Relaxed surfaces of Li2SnHgZn2S6 (P-4)

Miller indices refer to the conventional cell with roughly a = 5.6 Å, c = 16.6 Å. A slab's termination, or an adsorbate's site, needn't be the most stable one. Unless it was free, the lattice is the bulk crystal's, which may come from another functional.

A (001) slab (2 Hg, 4 Li, 12 S, 2 Sn and 4 Zn atoms), relaxed in r2SCAN with the first 10 atoms held:
24
Lattice="5.6099 0 0 0 5.6099 0 0 0 30.7727" pbc="T T F"
Zn 2.805 2.805 12.465
Hg 0 0 12.556
S 1.511 1.497 13.922
S 4.099 4.113 13.922
Sn 2.805 0 15.422
Li 0 2.805 15.367
S 4.22 1.381 16.689
S 1.39 4.229 16.689
Li 0 0 18.094
Li 2.805 2.805 18.094
Zn 2.805 2.805 8.361
S 1.3 1.29 8.464
S 4.31 4.32 8.464
Zn 2.805 0 9.791
Zn 0 2.805 9.763
S 4.139 1.492 11.075
S 1.471 4.117 11.075
S 1.387 1.361 19.506
S 4.223 4.249 19.506
Sn 0 2.805 20.747
Li 2.805 0 20.904
S 4.069 1.71 22.367
S 1.54 3.9 22.367
Hg 0 0 22.637

A (001) slab (2 Hg, 4 Li, 12 S, 2 Sn and 4 Zn atoms), relaxed in r2SCAN:
24
Lattice="5.6099 0 0 0 5.6099 0 0 0 30.8106" pbc="T T F"
Zn 2.805 0 8.225
S 4.197 1.621 8.321
S 1.413 3.989 8.321
Hg 0 0 9.754
Zn 2.805 2.805 9.817
S 1.494 1.467 11.228
S 4.116 4.143 11.228
Sn 2.805 0 12.741
Li 0 2.805 12.668
S 4.219 1.389 14.001
S 1.391 4.221 14.001
Li 0 0 15.405
Li 2.805 2.805 15.405
S 1.389 1.391 16.81
S 4.221 4.219 16.81
Li 2.805 0 18.143
Sn 0 2.805 18.07
S 4.143 1.494 19.582
S 1.467 4.116 19.582
Zn 2.805 2.805 20.993
Hg 0 0 21.057
S 1.621 1.413 22.489
S 3.989 4.197 22.489
Zn 0 2.805 22.586

A (102) slab (6 Hg, 12 Li, 36 S, 6 Sn and 12 Zn atoms), relaxed in r2SCAN with the first 34 atoms held:
72
Lattice="5.6099 0 0 0 20.0226 0 0 0 28.9522" pbc="T T F"
S 4.154 0.359 11.373
S 1.381 10.206 11.376
Li 2.805 8.333 11.786
Hg 0 18.323 11.772
S 1.497 6.289 12.228
S 4.099 16.352 12.246
Zn 2.805 4.357 12.483
Li 0 14.422 12.519
S 1.484 2.45 12.821
S 4.22 12.53 12.958
Zn 2.805 0.559 13.3
Li 0 10.592 13.314
S 4.229 8.649 13.678
S 1.456 18.718 13.831
Sn 0 6.807 14.14
Zn 2.805 16.826 14.146
S 4.113 4.839 14.371
S 1.511 14.886 14.412
Sn 2.805 12.805 14.812
Hg 0 2.861 14.857
S 4.126 0.818 15.233
S 1.39 10.982 15.246
Li 2.805 9.02 15.638
Zn 0 19.053 15.653
S 1.381 7.063 16.022
S 4.154 17.238 16.019
Li 2.805 5.19 16.433
Hg 0 15.179 16.418
S 1.497 3.146 16.874
S 4.099 13.209 16.893
Zn 2.805 1.214 17.13
Li 0 11.279 17.166
S 1.484 19.329 17.468
S 4.22 9.386 17.605
S 1.254 9.253 7.479
Li 2.781 11.012 7.483
S 1.598 5.469 8.068
S 4.152 15.86 8.235
Zn 2.446 7.53 8.366
S 4.322 11.844 8.941
Li 5.4 14.051 8.943
S 1.291 1.766 9.042
Zn 2.471 3.678 9.157
Sn 0.021 9.94 9.477
S 1.415 18.056 9.68
S 4.163 7.955 9.796
Zn 2.445 0.024 9.915
Hg 0.11 5.922 10.063
Sn 2.813 16.042 10.092
S 4.178 3.962 10.634
S 1.43 14.165 10.605
Zn 0.029 2.129 10.962
Li 2.814 12.217 10.979
Li 5.607 7.405 17.963
Zn 2.828 17.471 17.985
S 4.244 5.477 18.302
S 1.493 15.561 18.467
Zn 2.81 13.652 18.834
Sn 5.599 3.594 18.853
S 3.982 1.733 19.094
S 1.524 11.687 19.091
Hg 5.231 19.66 19.104
Sn 2.832 9.6 19.485
Zn 5.257 15.832 19.75
S 1.48 7.709 19.933
Li 2.58 5.505 19.977
S 4.038 17.702 19.957
Hg 5.216 11.983 20.656
S 4.09 14.15 20.699
S 1.208 3.804 20.792
Li 5.564 8.364 21.489
S 3.965 10.052 21.601

A (103) slab (6 Hg, 12 Li, 36 S, 6 Sn and 12 Zn atoms), relaxed in r2SCAN with the first 24 atoms held:
72
Lattice="5.6099 0 0 0 23.6275 0 0 0 24.3542" pbc="T T F"
S 4.113 1.796 11.077
S 4.229 5.668 11.147
Li 0 11.556 11.146
S 4.126 21.311 11.131
Sn 0 3.77 11.238
Li 0 7.644 11.172
S 4.22 9.614 11.204
Hg 0 15.527 11.18
S 4.154 17.624 11.194
Zn 0 19.476 11.191
Hg 0 23.388 11.165
S 4.099 13.502 11.258
S 1.484 19.389 13.025
S 1.381 3.651 13.133
Li 2.805 5.646 13.141
S 1.39 7.647 13.143
Sn 2.805 9.519 13.076
S 1.511 11.639 13.094
Zn 2.805 17.441 13.122
Zn 2.805 21.326 13.069
Li 2.805 1.734 13.168
Zn 2.805 13.593 13.213
S 1.497 23.271 13.198
S 1.456 15.51 13.277
S 4.158 5.864 6.953
S 4.058 1.597 7.145
S 4.194 9.675 7.084
S 4.11 13.575 7.195
S 3.938 17.419 7.16
S 4.087 21.595 7.212
Li 5.344 15.585 7.414
Li 5.457 11.684 7.468
Hg 5.148 3.71 7.586
Hg 5.196 19.393 7.646
Sn 5.298 7.784 7.745
Zn 5.259 23.392 7.797
Zn 2.797 1.687 9.091
Li 2.818 5.676 9.147
Sn 2.804 13.559 9.13
S 1.488 15.624 9.135
Zn 2.821 21.366 9.128
S 1.513 23.379 9.101
S 1.477 3.656 9.239
S 1.48 7.692 9.214
Li 2.817 9.787 9.182
S 1.387 11.657 9.228
Zn 2.898 17.561 9.166
S 1.472 19.478 9.338
S 4.161 17.361 15.042
S 4.152 21.359 15.015
S 4.236 1.659 15.077
S 4.297 5.658 15.094
Li 0.023 7.657 15.146
S 4.161 9.551 15.14
S 4.182 13.637 15.092
Li 0.012 3.567 15.179
Zn 0.003 15.556 15.172
Sn 5.59 23.334 15.183
Hg 0.114 11.656 15.294
Hg 0.248 19.4 15.357
Sn 2.499 5.693 16.562
Zn 2.454 13.545 16.593
Zn 2.472 17.318 16.602
Zn 2.476 9.646 16.655
Li 2.58 1.616 16.794
Li 2.561 21.279 16.899
S 1.312 15.403 17.081
S 1.255 23.276 17.142
S 1.432 3.784 17.246
S 1.439 7.71 17.262
S 1.566 11.568 17.358
S 1.575 19.194 17.387

A (101) slab (4 Hg, 8 Li, 24 S, 4 Sn and 8 Zn atoms), relaxed in r2SCAN with the first 20 atoms held:
48
Lattice="5.6099 0 0 0 17.5068 0 0 0 24.9163" pbc="T T F"
S 1.484 7.728 10.6
Hg 0 3.449 10.689
Sn 0 12.279 10.716
S 1.39 16.598 10.673
S 4.113 10.443 11.461
Zn 2.805 6.032 11.563
Li 2.805 14.81 11.572
S 4.099 1.675 11.67
Li 0 17.393 12.446
Hg 0 8.665 12.454
S 1.381 13.026 12.462
S 1.456 4.377 12.57
Zn 2.805 2.636 13.376
S 4.126 6.795 13.358
Li 2.805 11.328 13.355
S 4.22 15.685 13.371
S 1.511 0.837 14.148
Zn 0 5.183 14.237
Li 0 13.912 14.229
S 1.497 9.475 14.323
S 1.251 6.1 7.127
S 3.882 8.435 7.894
S 3.897 17.324 8.007
Hg 5.591 9.971 8.094
Zn 2.366 4.754 8.404
S 1.41 2.636 8.745
Zn 5.518 6.829 8.727
Li 2.624 15.448 8.697
S 1.6 11.428 8.971
Li 5.243 16.024 9.337
Sn 2.737 0.887 9.739
S 4.249 13.934 9.697
S 4.102 5.275 9.813
Zn 2.842 9.391 9.752
S 4.334 3.342 15.014
S 4.3 12.076 15.142
Sn 2.792 16.333 15.141
Zn 2.798 7.742 15.169
Zn 2.829 4.717 15.702
Hg 5.456 0.75 15.842
S 1.246 6.088 16.014
S 1.341 14.72 16.039
Sn 5.493 10.166 16.146
Li 2.36 12.512 16.331
S 4.166 8.36 16.868
Li 5.354 13.12 17.143
S 3.729 17.358 17.125
S 1.054 11.313 17.838

A (110) slab (12 Hg, 24 Li, 72 S, 12 Sn and 24 Zn atoms), relaxed in r2SCAN:
144
Lattice="7.9336 0 0 0 33.1673 0 0 0 26.4676" pbc="T T F"
S 0.103 12.261 6.866
S 7.859 1.61 7.117
S 0.001 7.16 7.135
S 3.918 1.444 7.151
S 4.025 12.03 7.21
Sn 2.132 13.56 7.24
S 3.937 6.873 7.364
Li 6 13.368 7.501
Sn 5.853 2.456 7.795
Li 1.965 2.592 7.753
Zn 5.899 7.932 7.855
Zn 2.012 7.991 7.872
S 5.654 20.785 8.807
Hg 7.928 11.099 9.041
S 2.017 15.096 9.085
S 5.987 15.093 9.13
Li 7.899 33.161 9.108
Hg 0.043 5.678 9.153
Zn 3.983 10.963 9.249
S 1.954 20.87 9.17
S 5.873 26.186 9.168
S 2.189 26.254 9.208
S 5.957 31.763 9.162
Zn 3.948 5.67 9.346
Li 3.972 33.137 9.266
S 5.84 4.257 9.438
S 5.878 9.595 9.418
Li 0.047 16.352 9.373
S 2.102 4.238 9.468
S 2.071 9.619 9.468
Li 3.977 16.358 9.465
S 1.947 32.156 9.543
Zn 3.942 21.915 9.648
Hg 7.515 21.975 9.644
Hg 0.041 27.341 9.685
Zn 4.07 27.384 9.773
Li 5.874 19.391 10.844
S 7.871 18.023 11.045
Sn 1.908 19.322 11.048
S 3.973 12.459 11.072
S 3.901 18.057 11.131
S 4.005 23.664 11.117
Zn 2.048 24.976 11.125
S 3.986 29.197 11.129
Li 1.972 13.882 11.245
Sn 5.968 13.907 11.201
Zn 5.971 24.995 11.151
Sn 6.011 30.681 11.211
S 7.923 1.439 11.257
S 3.986 1.5 11.342
S 3.99 7.065 11.256
S 7.924 12.416 11.288
S 0.031 23.719 11.318
Li 1.988 30.668 11.272
Sn 1.966 2.699 11.422
Li 5.974 2.797 11.449
S 7.92 7.024 11.41
Zn 1.967 8.311 11.42
Zn 5.976 8.353 11.422
S 0.036 29.156 11.435
S 6.096 20.759 13.046
S 5.906 15.284 13.09
S 1.817 20.777 13.072
S 1.885 26.248 13.13
Zn 0.004 11.079 13.226
S 1.976 15.262 13.194
Li 3.92 16.673 13.16
Li 7.924 16.665 13.153
Hg 3.961 22.123 13.195
Zn 7.922 22.248 13.172
S 6.045 26.251 13.166
Zn 7.93 27.663 13.242
Hg 3.96 27.751 13.214
Li 0.009 0.081 13.315
Li 4.014 0.089 13.308
Hg 3.973 5.54 13.272
Zn 0.011 5.664 13.295
S 1.889 9.667 13.302
S 6.048 9.664 13.337
Hg 3.973 11.167 13.254
S 5.958 31.846 13.274
S 1.838 4.176 13.422
S 6.117 4.193 13.395
S 2.028 31.867 13.378
S 7.898 12.572 15.032
Sn 5.968 19.282 15.046
Li 1.96 19.381 15.019
Zn 1.958 24.937 15.046
Zn 5.966 24.894 15.048
S 7.902 7.136 15.149
S 3.948 18.083 15.126
S 0.014 23.607 15.058
Li 5.946 14.085 15.196
S 0.011 18.022 15.21
S 3.944 23.649 15.212
S 0.01 29 15.179
Li 5.961 30.465 15.222
S 4.033 1.473 15.337
Zn 1.963 8.412 15.316
Zn 5.886 8.393 15.343
S 3.948 12.613 15.339
Sn 1.923 14.098 15.256
Sn 1.966 30.491 15.266
S 0.063 1.439 15.423
Sn 6.026 2.739 15.419
S 3.929 7.08 15.35
S 3.961 29.042 15.395
Li 2.06 2.807 15.624
Zn 3.863 10.8 16.694
Zn 3.991 5.331 16.819
Hg 0.419 5.391 16.823
Hg 7.893 10.757 16.783
S 5.987 15.573 16.925
S 2.093 20.841 17.029
S 5.831 20.821 17
S 2.056 26.178 17.05
S 5.862 26.203 16.999
Li 3.956 32.942 17.003
Zn 3.986 22.254 17.122
Li 7.887 32.936 17.094
Li 3.962 16.553 17.202
Zn 3.951 27.547 17.218
S 5.98 4.286 17.298
S 2.061 9.603 17.299
S 5.745 9.67 17.26
S 1.976 15.18 17.305
Hg 7.891 22.261 17.314
S 1.947 31.677 17.337
Li 0.035 16.577 17.359
Hg 0.006 27.682 17.427
S 5.916 31.679 17.383
S 2.279 4.201 17.66
Zn 2.034 24.516 18.612
Zn 5.922 24.575 18.596
Sn 2.081 19.039 18.673
Li 5.969 19.175 18.714
Li 1.934 29.952 18.967
S 3.996 23.457 19.103
Sn 5.801 30.144 19.228
S 4.016 18.028 19.317
S 7.933 23.743 19.333
S 3.909 28.614 19.257
S 0.075 18.194 19.351
S 7.831 28.845 19.601
